Relaxed point defects in CuAl3O6 (R-3)

Each is one defect in a periodic cell, named by the atoms that it adds and removes. Nearby atoms may have rearranged, and its site needn't be the most stable one. Unless it was free, the lattice is the bulk crystal's, which may come from another functional.

One O vacancy (Al42Cu14O83, net moment 26 μB), relaxed in r2SCAN:
139
Lattice="-2.4025 -6.9354 8.7493 -7.2075 -1.3871 -8.7493 0 0 -26.2478" pbc="T T T"
O -5.543 -1.273 -29.55
Al -4.812 -2.778 -28.699
Al -7.224 -4.159 -28.226
O -6.273 -2.813 -27.411
O -4.102 -1.493 -27.409
Cu -2.406 -1.388 -26.452
Cu -4.809 -2.781 -26.039
O -8.168 -5.489 -25.102
O -5.569 -4.299 -25.095
O -3.11 -2.665 -25.083
O -5.741 -1.353 -25.094
O -0.945 -1.354 -25.081
Al -7.212 -4.174 -24.272
Al -7.202 -1.394 -23.806
Al -2.402 -1.382 -23.789
O -8.883 -7.038 -22.959
O -6.464 -2.888 -22.954
O -6.47 -5.434 -22.948
O -3.868 -4.169 -22.94
O -1.662 -2.891 -22.94
O -4.07 -1.276 -22.947
Al -7.219 -6.925 -22.14
Al -4.808 -2.779 -22.124
Al -7.205 -4.164 -21.625
Al -2.408 -4.162 -21.614
O -5.729 -6.94 -20.789
O -7.939 -5.663 -20.794
O -3.119 -5.68 -20.754
O -5.541 -4.049 -20.796
O -3.334 -2.779 -20.795
O -5.537 -1.505 -20.794
O -0.733 -1.51 -20.803
Al -4.82 -5.536 -19.931
Al -7.207 -1.395 -19.948
Al -2.403 -1.388 -19.934
Al -7.206 -6.938 -19.484
Al -4.8 -2.779 -19.473
O -8.849 -6.8 -18.66
O -4.014 -6.799 -18.651
O -6.264 -5.59 -18.652
O -4.081 -4.274 -18.674
O -6.442 -2.639 -18.652
O -1.651 -2.641 -18.671
O -3.873 -1.424 -18.649
Cu -7.199 -4.162 -17.707
Cu -2.383 -4.155 -17.741
Cu -0.004 -0.003 -17.716
Cu -4.79 -5.532 -17.275
Cu -2.413 -1.407 -17.263
O -3.084 -5.445 -16.377
O -5.561 -7.066 -16.334
O -7.906 -5.446 -16.339
O -5.737 -4.12 -16.33
O -5.521 -1.267 -16.319
O -0.699 -1.284 -16.34
O -3.198 -2.832 -16.238
Al -7.207 -6.937 -15.519
Al -2.409 -6.916 -15.522
Al -4.807 -2.751 -15.492
Al -2.416 -4.126 -15.09
Al -7.206 -4.166 -15.047
O -8.675 -6.937 -14.208
O -3.875 -6.931 -14.198
O -6.47 -5.661 -14.196
O -4.078 -4.044 -14.183
O -6.273 -2.763 -14.18
O -1.461 -2.769 -14.189
O -4.1 -1.465 -14.127
Al -4.803 -5.546 -13.375
Al -2.385 -1.387 -13.385
Al -7.204 -6.948 -12.872
Al -2.403 -6.929 -12.877
Al -4.798 -2.775 -12.851
O -8.142 -5.567 -12.051
O -5.542 -6.821 -12.042
O -3.335 -5.55 -12.043
O -5.542 -4.269 -12.033
O -3.139 -2.651 -12.03
O -5.767 -1.35 -11.962
O -0.924 -1.396 -12.042
Al -7.209 -4.221 -11.197
Al -2.399 -4.164 -11.197
Al -4.794 -5.555 -10.724
Al -2.401 -1.401 -10.716
O -8.912 -7.039 -9.91
O -4.107 -7.042 -9.904
O -6.442 -5.411 -9.903
O -3.868 -4.188 -9.909
O -6.526 -2.853 -9.91
O -1.702 -2.877 -9.898
O -4.102 -1.208 -9.941
Cu -7.211 -6.937 -8.956
Cu -4.816 -2.752 -8.975
Cu -7.212 -4.156 -8.529
Cu -2.405 -4.159 -8.536
O -5.75 -6.896 -7.579
O -7.967 -5.674 -7.584
O -3.161 -5.682 -7.598
O -5.506 -4.052 -7.598
O -3.349 -2.723 -7.607
O -5.593 -1.511 -7.615
O -0.743 -1.525 -7.582
Al -4.8 -5.543 -6.78
Al -2.395 -1.376 -6.786
Al -7.201 -6.923 -6.293
Al -4.812 -2.757 -6.32
O -4.066 -6.817 -5.465
O -4.065 -4.267 -5.465
O -6.472 -2.652 -5.458
O -1.676 -2.664 -5.466
O -3.877 -1.378 -5.46
O -8.874 -6.816 -5.441
O -6.277 -5.536 -5.445
Al -2.395 -4.164 -4.638
Al -7.199 -4.142 -4.634
Al -4.781 -5.526 -4.147
Al -2.429 -1.396 -4.145
O -5.476 -7.038 -3.32
O -7.967 -5.48 -3.264
O -3.134 -5.435 -3.304
O -5.747 -4.172 -3.304
O -3.143 -2.893 -3.305
O -0.747 -1.334 -3.336
Al -7.071 -6.926 -2.541
Al -0.12 -0.159 -2.112
Al -2.421 -4.169 -1.984
O -3.874 -6.977 -1.158
O -6.592 -5.68 -1.181
O -4.063 -4.037 -1.169
O -1.469 -2.816 -1.163
Cu -4.831 -5.569 -0.207
Cu -7.252 -6.903 0.226
Cu -2.406 -6.928 0.216
O -5.435 -6.819 1.191
O -3.32 -5.493 1.155
Al -2.401 -4.149 1.985
Al -4.802 -5.56 2.439
O -4.06 -7.048 3.32
Al -2.406 -6.924 4.07
